Relaxed surfaces of Na2BiCu4O8 (Ibam)

Miller indices refer to the conventional cell with roughly a = 6.4 Å, b = 10.7 Å, c = 10.7 Å. A slab's termination, or an adsorbate's site, needn't be the most stable one. Unless it was free, the lattice is the bulk crystal's, which may come from another functional.

A (101) slab (4 Bi, 16 Cu, 8 Na and 32 O atoms), relaxed in RPBE with the first 28 atoms held:
60
Lattice="8.4779 0 0 1.2925 8.3788 0 0 0 25.2576" pbc="T T F"
O 4.724 2.976 10.511
O 1.128 7.163 10.516
O 2.856 4.94 10.731
Cu 8.277 0.555 11.124
Cu 6.51 2.64 11.099
Bi 2.572 2.206 11.187
Cu 4.626 4.694 11.25
Na 8.679 4.971 11.187
Na 6.236 7.819 11.187
Cu 2.835 6.759 11.275
O 8.304 2.342 11.643
O 1.482 0.197 11.863
O 6.37 4.388 11.858
O 4.505 6.355 12.08
O 4.165 1.081 13.177
O 2.3 3.047 13.4
O 7.188 7.239 13.395
O 8.844 5.093 13.615
Cu 5.836 0.677 13.983
Cu 4.045 2.741 14.008
Na 8.469 2.465 14.071
Bi 6.098 5.23 14.071
Cu 8.871 6.88 14.133
Na 3.727 7.995 14.071
Cu 2.16 4.795 14.158
O 5.815 2.495 14.526
O 7.542 0.272 14.741
O 3.947 4.459 14.746
O 6.971 3.247 7.58
O 5.13 5.263 7.706
O 8.614 0.986 7.835
O 3.103 7.194 8.001
Cu 6.905 5 8.099
Cu 8.657 2.876 8.214
Cu 5.005 6.993 8.337
Cu 1.91 0.673 8.368
Na 3.036 4.552 8.376
Bi 9.214 7.206 8.356
Na 5.409 1.775 8.457
O 8.743 4.788 8.552
O 6.873 6.794 8.693
O 1.927 2.482 8.871
O 3.606 0.359 9.033
O 6.621 0.921 10.389
O 2.049 6.515 14.869
O 5.064 7.076 16.224
O 6.743 4.954 16.387
O 1.797 0.641 16.565
O 8.405 2.647 16.706
Na 3.261 5.661 16.801
Bi 7.934 0.229 16.902
Cu 3.665 0.442 16.92
Na 5.634 2.883 16.882
Cu 6.761 6.762 16.889
Cu 8.491 4.559 17.044
Cu 1.765 2.435 17.159
O 5.567 0.241 17.256
O 8.534 6.449 17.422
O 3.54 2.173 17.551
O 1.699 4.189 17.677

A (101) slab (4 Bi, 16 Cu, 8 Na and 32 O atoms), relaxed in RPBE with the first 30 atoms held:
60
Lattice="8.4779 0 0 1.2925 8.3788 0 0 0 25.2576" pbc="T T F"
O 6.971 3.247 6.33
O 5.13 5.263 6.456
O 8.614 0.986 6.585
Cu 6.905 5 6.849
O 3.103 7.194 6.751
Cu 8.657 2.876 6.964
Cu 1.91 0.673 7.118
Na 3.036 4.552 7.126
Cu 5.005 6.993 7.087
Bi 9.214 7.206 7.106
Na 5.409 1.775 7.207
O 8.743 4.788 7.302
O 6.873 6.794 7.443
O 1.927 2.482 7.621
O 3.606 0.359 7.783
O 6.621 0.921 9.139
O 4.724 2.976 9.261
O 1.128 7.163 9.266
O 2.856 4.94 9.481
Cu 6.51 2.64 9.849
Cu 8.277 0.555 9.874
Bi 2.572 2.206 9.937
Na 8.679 4.971 9.937
Na 6.236 7.819 9.937
Cu 4.626 4.694 10
Cu 2.835 6.759 10.025
O 8.304 2.342 10.393
O 1.482 0.197 10.613
O 6.37 4.388 10.608
O 4.505 6.355 10.83
O 4.108 1.137 11.917
O 2.222 3.051 12.142
O 7.116 7.293 12.246
O 8.765 5.136 12.348
Cu 3.988 2.803 12.732
Cu 5.78 0.76 12.759
Na 8.406 2.571 12.834
Cu 2.111 4.831 12.811
Bi 6.055 5.24 12.761
Cu 8.831 6.927 12.913
Na 3.671 8.112 12.902
O 5.782 2.628 13.236
O 3.886 4.533 13.436
O 2.038 6.535 13.536
O 7.54 0.36 13.557
O 6.629 5.105 15.137
O 4.923 7.233 15.071
O 1.687 0.793 15.359
O 8.293 2.8 15.475
Na 3.178 5.732 15.506
Na 5.536 3.024 15.608
Cu 6.643 6.913 15.643
Bi 7.828 0.388 15.71
Cu 3.547 0.599 15.73
Cu 8.375 4.713 15.795
Cu 1.654 2.594 15.928
O 5.452 0.393 16.024
O 8.427 6.602 16.147
O 3.435 2.349 16.306
O 1.581 4.347 16.436

A (101) slab with O added as an adsorbate (4 Bi, 16 Cu, 8 Na and 33 O atoms), relaxed in RPBE with the first 30 atoms held:
61
Lattice="8.4779 0 0 1.2925 8.3788 0 0 0 25.2576" pbc="T T F"
O 6.971 3.247 6.33
O 5.13 5.263 6.456
O 8.614 0.986 6.585
Cu 6.905 5 6.849
O 3.103 7.194 6.751
Cu 8.657 2.876 6.964
Cu 1.91 0.673 7.118
Na 3.036 4.552 7.126
Cu 5.005 6.993 7.087
Bi 9.214 7.206 7.106
Na 5.409 1.775 7.207
O 8.743 4.788 7.302
O 6.873 6.794 7.443
O 1.927 2.482 7.621
O 3.606 0.359 7.783
O 6.621 0.921 9.139
O 4.724 2.976 9.261
O 1.128 7.163 9.266
O 2.856 4.94 9.481
Cu 6.51 2.64 9.849
Cu 8.277 0.555 9.874
Bi 2.572 2.206 9.937
Na 8.679 4.971 9.937
Na 6.236 7.819 9.937
Cu 4.626 4.694 10
Cu 2.835 6.759 10.025
O 8.304 2.342 10.393
O 1.482 0.197 10.613
O 6.37 4.388 10.608
O 4.505 6.355 10.83
O 4.178 1.021 11.839
O 2.357 3.017 12.147
O 7.235 7.162 12.07
O 8.92 5.04 12.406
Cu 5.877 0.605 12.577
Cu 4.103 2.66 12.722
Na 3.801 7.883 12.732
Na 8.586 2.318 12.842
Cu 8.894 6.843 12.864
Cu 2.222 4.745 12.964
Bi 6.163 5.124 13.034
O 5.882 2.391 13.168
O 7.533 0.244 13.296
O 4.03 4.36 13.505
O 2.035 6.479 13.729
O 5.446 6.648 14.736
O 2.241 0.416 14.863
O 6.945 4.515 15.215
O 8.779 2.402 15.251
Cu 3.96 0.041 15.498
Na 6.411 1.881 15.502
Cu 2.099 2.1 15.655
Cu 7.01 6.333 15.712
Cu 8.72 4.144 15.844
Bi 1.836 7.456 15.92
O 3.9 1.816 16.03
Na 4.076 4.644 16.096
O 6.952 8.107 16.141
O 1.937 3.752 16.401
O 8.637 5.898 16.485
O 3.284 6.575 16.935

A (101) slab with O2H added as an adsorbate (4 Bi, 16 Cu, 1 H, 8 Na and 34 O atoms), relaxed in RPBE with the first 30 atoms held:
63
Lattice="8.4779 0 0 1.2925 8.3788 0 0 0 25.2576" pbc="T T F"
O 6.971 3.247 6.33
O 5.13 5.263 6.456
O 8.614 0.986 6.585
Cu 6.905 5 6.849
O 3.103 7.194 6.751
Cu 8.657 2.876 6.964
Cu 1.91 0.673 7.118
Na 3.036 4.552 7.126
Cu 5.005 6.993 7.087
Bi 9.214 7.206 7.106
Na 5.409 1.775 7.207
O 8.743 4.788 7.302
O 6.873 6.794 7.443
O 1.927 2.482 7.621
O 3.606 0.359 7.783
O 6.621 0.921 9.139
O 4.724 2.976 9.261
O 1.128 7.163 9.266
O 2.856 4.94 9.481
Cu 6.51 2.64 9.849
Cu 8.277 0.555 9.874
Bi 2.572 2.206 9.937
Na 8.679 4.971 9.937
Na 6.236 7.819 9.937
Cu 4.626 4.694 10
Cu 2.835 6.759 10.025
O 8.304 2.342 10.393
O 1.482 0.197 10.613
O 6.37 4.388 10.608
O 4.505 6.355 10.83
O 4.165 1.068 11.852
O 2.321 3.041 12.136
O 7.185 7.216 12.095
O 8.794 5.062 12.441
Cu 5.862 0.671 12.611
Cu 4.073 2.72 12.711
Na 3.878 7.84 12.778
Na 8.629 2.279 12.859
Bi 6.229 5.032 12.893
Cu 8.834 6.88 12.874
Cu 2.153 4.772 12.981
O 5.878 2.504 13.159
O 7.519 0.268 13.38
O 4.006 4.436 13.44
O 1.977 6.562 13.776
O 2.138 0.509 14.937
O 5.297 6.791 14.855
O 6.851 4.61 15.222
O 8.686 2.463 15.331
Cu 3.89 0.176 15.535
Na 6.264 2.094 15.538
Cu 2.021 2.21 15.724
Cu 6.906 6.446 15.682
Bi 1.563 7.68 15.704
Cu 8.632 4.246 15.827
Na 4.062 4.778 15.836
O 3.829 1.964 16.048
O 6.91 8.233 16.1
O 1.87 3.907 16.411
O 8.58 6.034 16.368
O 3.092 6.664 16.941
H 2.151 5.179 17.728
O 2.494 6.028 18.115

A (101) slab (4 Bi, 16 Cu, 8 Na and 32 O atoms), relaxed in RPBE with the first 30 atoms held:
60
Lattice="8.4779 0 0 1.2925 8.3788 0 0 0 25.2576" pbc="T T F"
O 6.971 3.247 6.33
O 5.13 5.263 6.456
O 8.614 0.986 6.585
Cu 6.905 5 6.849
O 3.103 7.194 6.751
Cu 8.657 2.876 6.964
Cu 1.91 0.673 7.118
Na 3.036 4.552 7.126
Cu 5.005 6.993 7.087
Bi 9.214 7.206 7.106
Na 5.409 1.775 7.207
O 8.743 4.788 7.302
O 6.873 6.794 7.443
O 1.927 2.482 7.621
O 3.606 0.359 7.783
O 6.621 0.921 9.139
O 4.724 2.976 9.261
O 1.128 7.163 9.266
O 2.856 4.94 9.481
Cu 6.51 2.64 9.849
Cu 8.277 0.555 9.874
Bi 2.572 2.206 9.937
Na 8.679 4.971 9.937
Na 6.236 7.819 9.937
Cu 4.626 4.694 10
Cu 2.835 6.759 10.025
O 8.304 2.342 10.393
O 1.482 0.197 10.613
O 6.37 4.388 10.608
O 4.505 6.355 10.83
O 4.176 1.083 11.887
O 2.342 3.04 12.141
O 7.121 7.199 12.178
O 8.786 5.025 12.417
Cu 5.853 0.682 12.681
Cu 4.098 2.749 12.716
Na 8.633 2.348 12.829
Bi 6.302 4.973 12.849
Cu 8.844 6.858 12.814
Na 3.949 7.815 12.799
Cu 2.174 4.784 12.954
O 5.919 2.555 13.178
O 7.594 0.267 13.449
O 4.034 4.484 13.41
O 2.022 6.601 13.714
O 2.135 0.519 15.067
O 6.877 4.668 15.31
O 5.191 6.806 15.257
O 8.693 2.491 15.371
Bi 1.33 7.963 15.371
Na 6.215 2.277 15.588
Cu 3.898 0.237 15.68
Cu 2.046 2.276 15.743
Cu 8.68 4.321 15.828
Na 4.044 4.744 15.766
Cu 6.917 6.49 15.806
O 3.867 2.066 16.043
O 6.97 8.314 16.157
O 1.934 3.996 16.35
O 8.693 6.146 16.277
